Relaxed structures: amorphous SiO2/HfO2 with an oxide layer of 50% Eu and 50% Ta

Each slab has the added oxide between SiO2 below and HfO2 above. Learned potentials melted, quenched and relaxed it. DFT then relaxed only its middle, for up to 12 steps.

A slab (Eu4Hf24O112Si24Ta4), relaxed in r2SCAN:
168
Lattice="10.5 0 0 0 10.5 0 0 0 30" pbc="T T F"
O 8.393 4.509 5.348
O 8.244 7.063 5.338
O 7.973 9.884 5.422
O 0.347 5.81 5.559
O 7.394 2.097 5.69
O 5.726 4.216 5.823
O 3.001 4.612 5.852
Si 9.213 5.822 5.874
O 9.852 1.128 6.026
Si 7.237 3.66 6.127
Si 8.248 0.815 6.199
Si 8.273 8.459 6.179
O 0.649 3.451 6.27
Si 1.443 4.853 6.362
O 4.195 2.248 6.459
Si 4.308 3.884 6.546
O 9.821 8.393 6.616
Si 0.405 1.994 6.906
O 1.873 1.411 7.157
O 1.326 9.439 7.426
Si 3.43 1.327 7.547
O 9.158 5.789 7.501
O 7.431 8.527 7.595
O 7.485 3.846 7.739
O 3.8 10.243 7.651
O 7.784 0.582 7.752
O 1.698 5.361 7.893
Si 0.031 8.687 8.019
O 4.382 4.26 8.15
O 3.086 7.684 8.213
O 10.147 2.132 8.302
Si 2.68 9.255 8.274
Si 8.338 4.94 8.597
Si 7.905 9.722 8.633
Si 1.965 6.646 8.832
O 0.535 7.417 8.889
O 3.798 1.893 9.019
O 9.495 9.501 8.963
Si 4.529 3.308 9.447
O 7.318 5.902 9.415
Si 9.506 2.482 9.703
O 9.26 4.105 9.674
O 2.339 9.751 9.749
O 6.041 3.155 9.949
O 8.1 1.76 9.968
O 7.067 9.71 10.014
O 2.277 6.091 10.336
O 3.958 4.098 10.715
O 1.513 3.524 10.769
O 10.339 1.729 10.884
Si 6.948 2.304 10.936
Si 6.951 6.555 10.87
O 5.473 7.314 10.941
Si 2.556 4.716 11.147
O 8.176 7.444 11.363
Si 2.36 9.892 11.354
O 6.082 1.087 11.548
O 2.345 1.027 11.643
Si 1.208 2.161 11.596
Si 6.925 10.188 11.582
O 3.72 9.173 11.83
O 6.619 5.333 11.889
O 1.085 9.227 11.995
O 7.748 3.034 12.205
Si 4.917 8.176 12.213
O 8.327 0.034 12.314
Eu 9.602 8.662 12.469
O 6.162 9.164 12.571
O 2.5 4.753 12.761
Si 7.108 4.357 13.031
O 0.74 2.535 13.141
O 4.517 7.277 13.513
Eu 9.049 1.59 13.932
O 8.325 5.035 13.864
O 6.001 3.707 13.953
Ta 1.365 4.127 14.207
O 0.575 5.787 14.251
O 9.511 7.549 14.363
O 9.8 10.156 14.546
Si 4.473 7.266 15.147
O 10.191 3.671 15.282
Ta 9.359 5.814 15.279
O 2.565 3.79 15.521
Eu 4.697 3.339 15.586
O 4.59 8.825 15.624
O 5.602 6.264 15.722
O 3.033 6.81 15.809
Hf 9.762 8.83 15.917
O 4.459 1.165 16.015
O 8.318 1.648 16.036
O 8.323 7.206 16.364
O 1.243 8.876 16.424
O 8.225 4.772 16.587
O 0.316 6.288 16.808
O 6.845 9.967 16.753
Ta 4.964 10.156 16.898
Hf 9.267 3.057 17.035
Ta 1.848 7.24 17.267
O 5.543 4.133 17.408
Hf 6.82 6.161 17.354
O 0.309 1.931 17.67
O 9.498 9.686 17.75
Hf 7.862 0.357 18.144
O 5.87 7.744 18.083
O 3.663 9.776 18.295
Eu 1.333 0.007 18.383
O 5.706 1.058 18.573
O 8.033 2.329 18.612
O 9.935 4.25 18.703
O 3.218 7.027 18.677
O 2.447 4.633 18.842
O 2.729 1.807 18.898
Hf 6.218 3.149 18.915
O 1.086 8.26 18.906
Hf 1.201 3.176 19.044
O 8.223 7.075 19.101
O 7.057 4.925 19.262
Hf 9.696 8.417 19.694
O 7.803 9.651 19.704
Hf 6.494 8.13 19.895
Hf 4.096 0.989 20.041
Hf 8.897 5.231 20.051
Hf 3.303 8.48 20.235
O 10.389 10.285 20.217
Hf 3.349 5.558 20.273
O 4.958 2.933 20.434
O 10.256 6.563 20.522
O 4.938 6.829 20.529
O 2.534 10.244 20.516
O 5.153 9.662 20.583
O 0.739 2.913 20.83
O 2.229 6.918 21.126
O 7.24 7.375 21.63
O 9.506 8.473 21.808
O 8.977 4.403 21.902
O 3.878 4.814 22.133
O 6.509 1.432 22.242
Hf 10.304 10.344 22.207
O 3.896 1.434 22.293
O 9.216 1.537 22.271
O 6.407 4.879 22.252
O 3.946 8.284 22.257
O 1.124 4.907 22.476
Hf 0.455 6.903 22.459
Hf 5.386 3.161 22.629
Hf 0.054 3.105 22.736
Hf 5.492 6.694 22.659
O 1.196 1.248 22.8
O 1.218 8.851 23.006
Hf 5.293 10.373 22.971
Hf 8.067 8.116 23.33
O 6.092 8.642 23.46
Hf 7.978 4.807 23.654
O 9.371 6.54 23.666
Hf 7.846 1.494 23.807
Hf 2.672 4.91 23.778
O 8.806 10.015 23.769
Hf 2.772 1.63 23.939
Hf 2.912 8.256 23.915
O 6.74 3.246 24.137
O 4.019 3.231 24.169
O 4.097 6.522 24.178
O 6.941 6.481 24.156
O 1.643 6.665 24.22
O 1.541 3.24 24.341
O 9.215 3.164 24.288
O 3.473 10.211 24.364
O 6.23 0.551 24.547

A slab (Eu4Hf24O112Si24Ta4), relaxed in r2SCAN:
168
Lattice="10.5 0 0 0 10.5 0 0 0 30" pbc="T T F"
O 4.413 2.258 5.416
O 3.94 5.146 5.466
O 2.058 3.404 5.604
O 4.41 7.723 5.72
O 5.436 10.142 5.807
O 2.868 0.084 5.876
Si 3.628 3.621 5.949
O 1.858 6.798 5.875
O 9.622 7.086 5.924
O 0.536 1.276 6.113
O 7.02 7.79 6.081
Si 4.308 0.776 6.164
Si 3.434 6.524 6.202
O 0.703 9.109 6.294
O 10.113 3.799 6.445
Si 5.616 8.594 6.371
Si 0.883 2.815 6.534
O 7.891 5.193 6.554
Si 0.564 7.515 6.552
Si 1.424 10.497 6.613
Si 8.194 6.815 6.675
Si 8.693 3.921 7.218
O 8.135 2.381 7.266
O 3.928 3.719 7.538
O 4.317 1.161 7.756
O 3.536 6.479 7.811
O 1.507 2.741 8.05
O 5.439 8.671 7.987
O 0.491 7.145 8.148
O 1.609 0.13 8.235
O 6.822 0.281 8.284
O 8.406 7.182 8.256
Si 4.563 2.6 8.493
Si 7.302 1.797 8.55
O 6.127 2.892 8.591
O 8.848 4.271 8.779
Si 1.221 1.483 9.037
Si 6.03 9.64 9.138
Si 9.74 7.282 9.194
O 10.137 1.507 9.268
Si 3.423 6.396 9.457
O 9.844 8.742 9.906
O 4.087 2.745 9.986
O 2.803 7.825 10.029
O 7.796 1.665 10.104
O 2.386 5.284 10.092
O 7.075 8.86 10.073
O 4.858 10.203 10.112
O 4.893 6.1 10.207
Si 8.855 4.688 10.334
O 9.705 6.103 10.326
O 1.899 1.617 10.516
Si 9.316 1.768 10.632
O 7.335 5.064 10.724
O 9.426 3.336 11.117
Si 3.193 2.335 11.24
Si 6.008 5.745 11.362
Si 9.959 9.328 11.414
O 9.756 0.463 11.551
Si 2.415 8.072 11.608
Si 2.112 5.107 11.734
Si 7.054 8.711 11.658
Si 4.583 10.241 11.723
O 0.913 8.756 11.937
O 6.538 7.208 12.044
O 4.017 1.213 12.107
O 2.916 3.68 12.079
O 8.598 8.748 12.207
O 3.485 9.149 12.18
O 2.639 6.612 12.302
O 6.055 9.806 12.346
O 0.722 4.925 12.454
O 5.606 4.873 12.656
O 8.354 4.913 13.839
Eu 7.767 7.144 14.222
Hf 6.644 4.211 14.295
Eu 0.219 5.226 14.596
O 9.819 7.184 14.59
O 6.521 2.454 15.141
O 8.462 9.353 15.118
O 6.053 8.086 15.384
O 6.416 5.613 15.601
Eu 0.216 8.943 15.628
O 1.599 6.725 15.773
O 10.235 3.472 15.895
O 5.38 0.202 16.243
Ta 6.941 9.613 16.21
O 0.645 0.611 16.252
Ta 6.27 1.932 16.973
Hf 5.562 6.836 17.021
Ta 0.435 2.273 17.1
O 4.009 5.585 17.189
O 7.716 0.548 17.286
O 4.052 8.185 17.283
O 4.579 2.578 17.427
Hf 2.403 7.039 17.49
O 2.033 3.136 17.574
O 7.293 3.376 17.62
O 0.821 8.491 17.656
O 6.987 8.466 17.744
Hf 3.593 3.989 18.473
O 9.879 2.137 18.642
Eu 4.05 9.967 18.764
O 6.123 6.079 18.86
O 5.939 0.783 19.028
O 2.196 5.659 18.952
O 2.07 0.577 19.147
O 8.992 5.485 19.067
Hf 7.366 4.396 19.302
Hf 0.726 9.464 19.447
O 9.322 10.158 19.403
Hf 7.374 9.624 19.498
O 2.587 8.336 19.591
O 5.418 3.561 19.766
O 5.473 8.768 20.024
O 2.965 3.206 20.219
Hf 9.392 1.541 20.523
O 7.78 2.793 20.504
O 0.283 7.856 20.468
O 7.827 7.964 20.488
Hf 5.868 1.865 20.713
Hf 9.305 6.517 20.686
Hf 2.121 6.661 20.687
Hf 5.88 6.96 20.701
Ta 2.115 1.699 20.787
O 0.498 2.643 20.994
O 7.461 0.375 21.149
O 4.025 0.751 21.086
O 4.059 6.056 21.107
O 0.616 0.164 21.198
O 7.415 5.528 21.194
O 0.534 5.529 21.264
O 2.277 1.555 22.814
O 5.779 1.553 22.812
O 9.279 1.553 22.812
O 2.277 6.806 22.822
O 5.777 6.804 22.817
O 9.283 6.803 22.82
O 2.28 4.28 23.014
O 5.779 4.279 23.013
O 9.281 4.278 23.012
O 2.28 9.528 23.011
O 5.78 9.527 23.009
O 9.284 9.526 23.012
Hf 0.531 0.142 23.299
Hf 4.03 0.142 23.297
Hf 7.533 0.141 23.296
Hf 0.53 5.394 23.306
Hf 4.029 5.394 23.305
Hf 7.531 5.391 23.303
Hf 2.279 2.806 24.4
Hf 5.779 2.804 24.398
Hf 9.28 2.804 24.398
Hf 2.28 8.058 24.404
Hf 5.781 8.057 24.401
Hf 9.282 8.056 24.403
O 0.527 1.51 24.771
O 4.032 1.511 24.768
O 7.53 1.512 24.766
O 0.53 3.951 24.828
O 4.029 3.952 24.828
O 7.53 3.952 24.826
O 0.528 6.761 24.78
O 4.035 6.763 24.777
O 7.528 6.763 24.771
O 0.532 9.203 24.827
O 4.029 9.204 24.824
O 7.532 9.204 24.823

A slab (Eu4Hf24O112Si24Ta4), relaxed in r2SCAN:
168
Lattice="10.5 0 0 0 10.5 0 0 0 30" pbc="T T F"
O 0.461 9.756 5.468
O 0.655 1.933 5.573
O 9.621 7.134 5.663
O 3.019 0.403 5.9
O 9.746 4.379 5.967
Si 1.363 0.512 6.077
Si 9.87 8.713 6.161
O 8.379 9.39 6.151
Si 10.28 2.947 6.558
Si 9.252 5.818 6.61
O 5.738 10.232 6.58
O 7.651 5.815 7.016
O 3.642 8.702 7.018
Si 4.124 10.233 6.958
O 8.962 2.128 7.096
O 4.944 6.432 7.094
Si 7.14 9.61 7.208
O 2.16 6.698 7.557
O 0.056 8.493 7.614
O 1.25 0.537 7.693
Si 3.674 7.267 7.729
Si 6.43 6.566 7.808
O 0.745 3.134 7.873
O 6.796 8.162 7.872
O 10.139 5.967 7.967
Si 0.728 7.141 8.209
O 7.773 0.113 8.321
O 4.055 0.388 8.451
Si 8.644 1.46 8.548
Si 0.999 1.764 8.73
O 10.062 1.321 9.327
O 6.143 5.999 9.33
O 3.961 7.389 9.324
O 7.689 2.362 9.522
O 2.28 1.927 9.68
O 0.852 7.373 9.811
Si 3.408 0.752 9.905
Si 5.099 6.74 10.317
O 4.692 1.196 10.743
O 2.648 10.192 10.878
Si 7.805 2.472 11.139
O 10.18 5.353 11.058
O 4.331 5.581 11.157
Si 0.497 6.724 11.23
O 5.96 7.808 11.224
O 9.039 1.573 11.614
O 8.045 4.004 11.564
O 8.12 9.629 11.636
O 0.211 10.086 11.671
O 1.908 6.416 12.013
O 6.609 1.968 12.071
Si 9.307 0.126 12.23
Si 5.308 1.057 12.226
Si 6.837 8.809 12.188
Si 1.71 10.362 12.231
Si 9.361 4.603 12.257
Si 3.224 5.45 12.326
O 10.114 7.611 12.278
O 2.656 3.987 12.703
O 5.753 9.954 12.658
O 1.624 1.379 12.878
O 10.34 3.487 12.852
O 4.407 1.461 13.448
O 8.873 5.657 13.397
O 7.53 7.88 13.389
O 2.18 9.351 13.364
Si 9.099 7.259 13.538
O 3.83 6.197 13.603
Ta 1.422 3.007 13.822
O 9.385 0.307 13.851
Eu 2.049 7.419 14.322
O 0.988 4.778 14.881
O 9.89 7.723 14.852
Eu 4.874 0.024 15.03
O 7.043 0.371 15.132
Eu 5.389 6.277 15.206
O 4.069 8.361 15.269
O 2.558 2.407 15.367
Ta 8.694 1.054 15.536
O 10.37 2.624 15.466
O 6.615 4.596 15.639
O 3.855 4.812 15.998
Si 0.205 4.118 16.183
O 7.895 2.481 16.499
O 1.922 7.404 16.519
Si 6.635 3.459 16.747
O 5.204 2.602 16.828
Ta 3.345 3.308 16.831
O 9.478 4.86 16.946
Eu 0.027 8.407 16.936
O 9.189 10.439 16.937
Hf 3.58 8.351 17.234
O 4.916 9.998 17.196
O 1.467 4.065 17.303
O 5.107 6.897 17.328
O 1.881 9.873 17.327
O 6.805 4.161 18.259
O 3.02 1.752 18.582
O 3.601 4.351 18.677
O 10.429 6.85 18.675
Hf 8.805 5.294 18.846
O 7.222 9.339 18.809
O 0.105 1.441 18.925
O 7.071 1.357 18.912
O 3.249 6.981 18.906
Hf 5.29 5.645 18.965
O 7.164 6.552 18.966
O 10.485 9.465 18.959
Hf 5.531 10.459 19.032
Ta 1.711 0.127 19.093
Hf 1.782 5.346 19.15
Hf 8.797 0.14 19.194
O 3.547 9.69 19.173
O 0.04 4.443 19.348
Hf 3.554 2.748 20.308
O 8.53 3.829 20.274
Hf 6.91 2.723 20.368
Hf 0.035 2.778 20.425
O 5.306 3.9 20.398
Hf 7.164 7.974 20.39
Hf 10.486 7.958 20.426
Hf 3.52 8.149 20.51
O 5.417 9.06 20.547
O 1.936 3.889 20.586
O 1.706 9.189 20.576
O 5.155 1.32 20.713
O 8.802 9.167 20.7
O 1.824 1.342 20.833
O 8.825 1.37 20.85
O 1.678 6.598 20.84
O 5.19 6.591 20.75
O 8.867 6.58 20.822
O 0.019 2.474 22.487
O 3.516 2.475 22.484
O 7.018 2.476 22.485
O 0.022 7.726 22.481
O 3.52 7.725 22.482
O 7.022 7.727 22.481
O 0.016 5.198 22.681
O 3.52 5.199 22.68
O 7.017 5.198 22.679
O 0.019 10.447 22.681
O 3.518 10.448 22.677
O 7.021 10.45 22.679
Hf 1.768 1.062 22.969
Hf 5.27 1.063 22.966
Hf 8.77 1.063 22.97
Hf 1.768 6.312 22.965
Hf 5.269 6.314 22.966
Hf 8.766 6.312 22.967
Hf 0.017 3.726 24.071
Hf 3.518 3.726 24.069
Hf 7.016 3.726 24.069
Hf 0.019 8.974 24.068
Hf 3.518 8.976 24.067
Hf 7.02 8.977 24.067
O 1.769 2.43 24.442
O 5.268 2.43 24.439
O 8.77 2.431 24.442
O 1.768 7.68 24.436
O 5.271 7.682 24.437
O 8.769 7.681 24.438
O 1.768 4.872 24.492
O 5.268 4.872 24.494
O 8.765 4.872 24.495
O 1.769 10.121 24.494
O 5.268 10.122 24.491
O 8.768 10.123 24.496

A slab (Eu4Hf24O112Si24Ta4), relaxed in r2SCAN:
168
Lattice="10.5 0 0 0 10.5 0 0 0 30" pbc="T T F"
O 3.448 8.718 5.34
O 0.634 7.739 5.495
O 6.03 9.548 5.47
O 8.596 8.468 5.828
O 4.009 0.845 5.936
O 7.993 0.663 6.101
Si 2.166 7.961 6.066
Si 4.506 9.771 6.051
O 9.42 3.087 6.22
Si 7.485 9.611 6.243
O 9.349 5.873 6.311
O 2.666 6.396 6.292
O 3.148 3.468 6.404
Si 9.773 7.464 6.384
O 10.472 0.589 6.486
Si 9.185 1.55 6.779
Si 3.411 1.947 6.999
Si 9.834 4.478 7.025
Si 2.521 4.906 7
O 0.948 4.583 7.174
O 1.863 9.152 7.18
Si 1.078 0.036 7.542
O 4.611 9.432 7.649
O 2.069 1.305 7.657
O 7.209 9.273 7.805
O 10.144 7.732 7.961
O 4.399 2.02 8.296
O 8.902 1.745 8.38
O 3.348 5.159 8.357
O 9.188 4.302 8.514
Si 5.838 8.989 8.604
O 0.243 10.16 8.882
O 5.655 7.423 8.992
Si 10.31 8.612 9.312
Si 8.989 2.967 9.416
Si 4.419 2.646 9.8
Si 3.466 4.746 9.885
O 5.023 4.187 10.015
O 2.888 3.209 10.138
O 1.031 7.793 10.076
O 5.831 9.785 10.055
O 8.978 8.553 10.18
O 7.673 3.208 10.333
O 10.178 2.642 10.473
O 2.814 5.864 10.821
Eu 7.157 7.671 10.809
O 5.1 1.641 10.86
O 3.275 10.361 11.019
Si 4.891 0.07 11.12
Si 1.782 7.03 11.258
O 7.637 5.723 11.397
Si 7.651 4.162 11.656
Si 10.069 2.581 12.091
O 2.667 8.119 12.076
Si 2.386 9.707 12.217
O 0.82 10.038 12.186
O 0.799 6.412 12.411
O 9.014 3.769 12.528
O 9.353 1.177 12.633
O 6.391 3.726 12.584
O 5.389 9.953 12.558
O 1.016 2.733 12.753
Si 9.979 10.238 13.08
O 8.958 8.975 13.156
O 3.031 10.155 13.646
Si 5.942 4.236 14.029
O 5.306 5.716 14.01
Si 1.136 6.581 13.998
Si 4.568 9.683 13.979
O 2.704 6.11 14.224
O 4.555 8.109 14.307
O 4.744 3.253 14.534
Eu 1.715 3.474 14.549
O 0.624 7.951 14.62
O 10.265 10.361 14.716
O 0.388 5.363 14.794
Si 4.191 6.611 14.789
O 8.6 6.677 14.916
O 7.285 4.208 14.99
Ta 9.241 8.431 15.147
O 5.144 0.061 15.177
O 9.961 3.149 15.186
Ta 9.054 4.811 15.428
O 7.743 9.618 15.617
O 2.742 1.855 15.659
Eu 8.823 1.303 15.755
Ta 4.591 2.199 16.167
O 6.486 1.776 16.286
O 4.177 6.361 16.366
Eu 1.91 0.118 16.897
O 9.713 8.209 17.016
O 2.596 8.549 17.01
Ta 6.341 10.255 16.966
O 5.685 8.52 17.085
O 10.432 1.053 17.195
O 4.218 3.639 17.29
O 9.114 4.758 17.273
O 4.411 0.633 17.428
O 8.045 0.452 17.759
Hf 4.033 7.699 17.855
O 2.39 1.428 18.838
O 5.921 5.839 18.819
O 0.668 6.011 18.888
Hf 10.111 7.851 18.907
O 0.696 9.646 18.895
Hf 9.67 0.636 19
O 6.033 10.111 18.974
Hf 4.528 4.454 19.095
Hf 9.712 4.555 19.221
O 5.362 2.538 19.304
O 10.388 2.65 19.261
O 3.409 6.314 19.305
Hf 4.303 0.702 19.511
O 3.499 9.269 19.544
O 8.767 6.481 19.671
O 8.838 9.183 19.75
O 2.865 4.04 20.234
O 8.04 4.106 20.185
O 8.155 1.109 20.371
Hf 1.629 2.412 20.444
Hf 6.964 6.041 20.443
Hf 1.858 5.899 20.497
Hf 6.844 2.563 20.621
Hf 1.857 9.735 20.578
Hf 7.112 9.714 20.56
O 0.926 7.812 20.853
O 0.414 0.74 20.982
O 0.456 4.43 21.003
O 5.652 4.429 21.033
O 6.226 7.87 20.962
O 5.723 0.775 21.129
O 3.008 0.901 21.104
O 1.705 2.593 22.668
O 6.955 2.583 22.669
O 1.707 6.082 22.663
O 6.956 6.085 22.666
O 1.707 9.585 22.667
O 6.957 9.579 22.669
O 4.429 2.583 22.862
O 9.678 2.588 22.86
O 4.431 6.083 22.859
O 9.681 6.085 22.856
O 4.431 9.582 22.859
O 9.682 9.588 22.862
Hf 0.298 4.337 23.149
Hf 0.298 7.834 23.147
Hf 0.295 0.838 23.152
Hf 5.546 0.832 23.153
Hf 5.546 4.334 23.152
Hf 5.549 7.832 23.152
Hf 2.962 6.082 24.248
Hf 8.214 6.083 24.25
Hf 2.962 9.581 24.25
Hf 2.961 2.584 24.251
Hf 8.211 2.585 24.252
Hf 8.213 9.583 24.251
O 1.669 0.84 24.621
O 6.918 0.834 24.622
O 1.67 4.34 24.625
O 6.921 4.337 24.622
O 1.671 7.834 24.619
O 6.921 7.834 24.626
O 4.109 0.831 24.675
O 9.359 0.836 24.677
O 4.111 4.333 24.676
O 9.362 4.335 24.675
O 4.111 7.832 24.676
O 9.363 7.833 24.672

A slab (Eu4Hf24O112Si24Ta4), relaxed in r2SCAN:
168
Lattice="10.5 0 0 0 10.5 0 0 0 30" pbc="T T F"
O 6.463 9.793 5.497
O 0.962 0.732 5.55
O 8.982 10.395 5.558
O 8.366 7.775 5.735
O 3.79 0.089 5.779
O 9.45 2.54 5.799
O 7.145 3.904 5.878
O 9.337 5.275 6.108
Si 7.912 9.303 6.076
Si 9.97 1.032 6.158
O 4.889 5.607 6.181
O 4.597 8.189 6.225
Si 5.062 9.721 6.335
Si 2.286 0.317 6.415
O 4.737 3.018 6.421
Si 8.681 3.822 6.446
Si 5.747 4.28 6.613
Si 9.066 6.73 6.79
Si 4.341 6.861 7.086
O 0.046 7.358 7.12
O 1.889 9.407 7.126
O 2.49 1.681 7.288
O 2.732 6.909 7.431
Si 3.699 2.698 7.611
Si 1.471 7.931 7.684
O 7.829 9.237 7.71
O 9.979 0.842 7.774
O 5.452 10.163 7.874
O 8.011 6.479 8.049
O 8.748 3.639 8.066
O 3.157 4.156 8.151
O 6.177 4.528 8.164
O 5.326 6.929 8.396
O 4.516 2.015 8.83
O 0.675 4.201 8.79
Si 6.609 5.971 8.77
Si 6.807 9.943 8.764
O 7.641 0.793 9.162
Si 9.275 0.767 9.228
Si 9.762 3.606 9.314
O 1.173 8.154 9.275
Si 2.154 4.236 9.437
O 9.76 9.911 9.949
O 9.783 2.122 9.972
O 6.587 9.041 10.071
O 2.478 2.877 10.271
O 7.067 5.98 10.303
Si 10.475 8.509 10.305
Si 4.001 2.288 10.385
O 9.414 7.28 10.354
O 9.275 4.588 10.481
O 2.348 5.46 10.473
Si 8.611 5.987 10.833
O 4.938 3.41 11.138
O 3.831 0.955 11.265
Si 6.371 9.275 11.674
O 0.514 8.662 11.804
O 4.775 9.165 11.96
Si 2.252 5.629 12.111
O 6.983 0.155 12.159
O 2.631 7.186 12.431
O 5.681 5.71 12.523
O 8.41 5.932 12.469
O 6.99 8.036 12.527
Si 3.912 10.411 12.508
Si 4.909 4.262 12.563
O 0.806 5.309 12.706
O 3.348 4.656 12.842
Si 1.658 8.393 12.897
Si 6.955 6.525 13.034
O 2.491 9.786 13.03
O 5.6 3.416 13.706
O 4.592 0.619 13.784
Eu 6.782 1.608 13.75
O 0.889 7.953 14.279
O 9.467 3.447 14.449
Eu 9.99 5.625 14.352
O 7.281 6.372 14.615
O 8.776 0.629 15.029
Ta 10.103 1.968 15.344
O 1.494 2.123 15.473
O 6.272 1.152 15.807
O 1.34 5.853 15.885
Eu 4.105 0.349 15.958
O 7.981 8.547 16.084
O 3.034 8.731 16.067
Ta 1.477 7.84 16.191
Eu 2.588 3.916 16.425
Ta 7.412 6.837 16.495
O 9.002 5.901 16.712
O 0.239 9.151 16.7
Hf 7.487 10.4 16.665
O 5.7 5.833 16.828
O 5.635 9.372 16.843
O 4.089 2.381 17.024
O 9.631 2.26 17.063
O 1.353 7.36 18.215
O 8.814 0.011 18.316
O 1.173 3.98 18.293
O 3.671 4.615 18.371
O 6.712 7.428 18.362
O 6.414 0.596 18.468
O 3.843 0.279 18.556
O 0.953 0.601 18.64
O 6.172 3.938 18.632
Hf 5.147 2.172 18.721
Ta 5.27 5.756 18.687
O 4.123 7.435 18.66
O 9.33 7.523 18.69
Hf 10.455 9.263 18.697
O 9.158 4.066 18.819
Hf 10.33 5.743 18.779
Hf 5.195 9.2 18.79
Hf 10.472 2.382 18.906
Hf 2.471 0.474 20.04
Hf 2.551 4.108 20.039
Hf 2.6 7.463 20.032
Hf 7.778 0.458 20.07
Hf 7.65 3.963 20.107
Hf 7.898 7.537 20.096
O 1.434 9.154 20.129
O 1.343 5.762 20.19
O 6.617 5.795 20.183
O 6.644 9.216 20.211
O 6.684 2.193 20.324
O 3.941 2.338 20.334
O 1.472 2.373 20.307
O 9.204 2.075 20.455
O 3.934 5.723 20.548
O 9.166 5.828 20.529
O 3.89 9.209 20.531
O 9.192 9.292 20.532
O 8.025 7.495 22.149
O 2.769 0.495 22.166
O 8.022 0.501 22.152
O 2.77 3.985 22.173
O 8.023 3.997 22.152
O 2.772 7.483 22.165
O 5.293 0.497 22.349
O 5.296 7.493 22.346
O 0.047 0.497 22.361
O 0.048 3.995 22.364
O 5.295 3.995 22.355
O 0.051 7.498 22.356
Hf 9.432 2.247 22.643
Hf 9.433 5.747 22.64
Hf 4.179 9.243 22.643
Hf 9.434 9.247 22.641
Hf 4.175 2.245 22.651
Hf 4.178 5.743 22.65
Hf 6.763 0.498 23.734
Hf 6.767 3.998 23.737
Hf 6.766 7.497 23.732
Hf 1.515 0.493 23.752
Hf 1.513 3.992 23.757
Hf 1.515 7.492 23.75
O 2.806 2.238 24.13
O 8.054 2.251 24.109
O 2.805 5.742 24.125
O 8.055 5.751 24.104
O 2.807 9.239 24.113
O 8.054 9.248 24.102
O 0.363 2.244 24.181
O 5.615 2.247 24.171
O 0.362 5.747 24.177
O 5.615 5.75 24.171
O 0.364 9.245 24.178
O 5.615 9.247 24.164
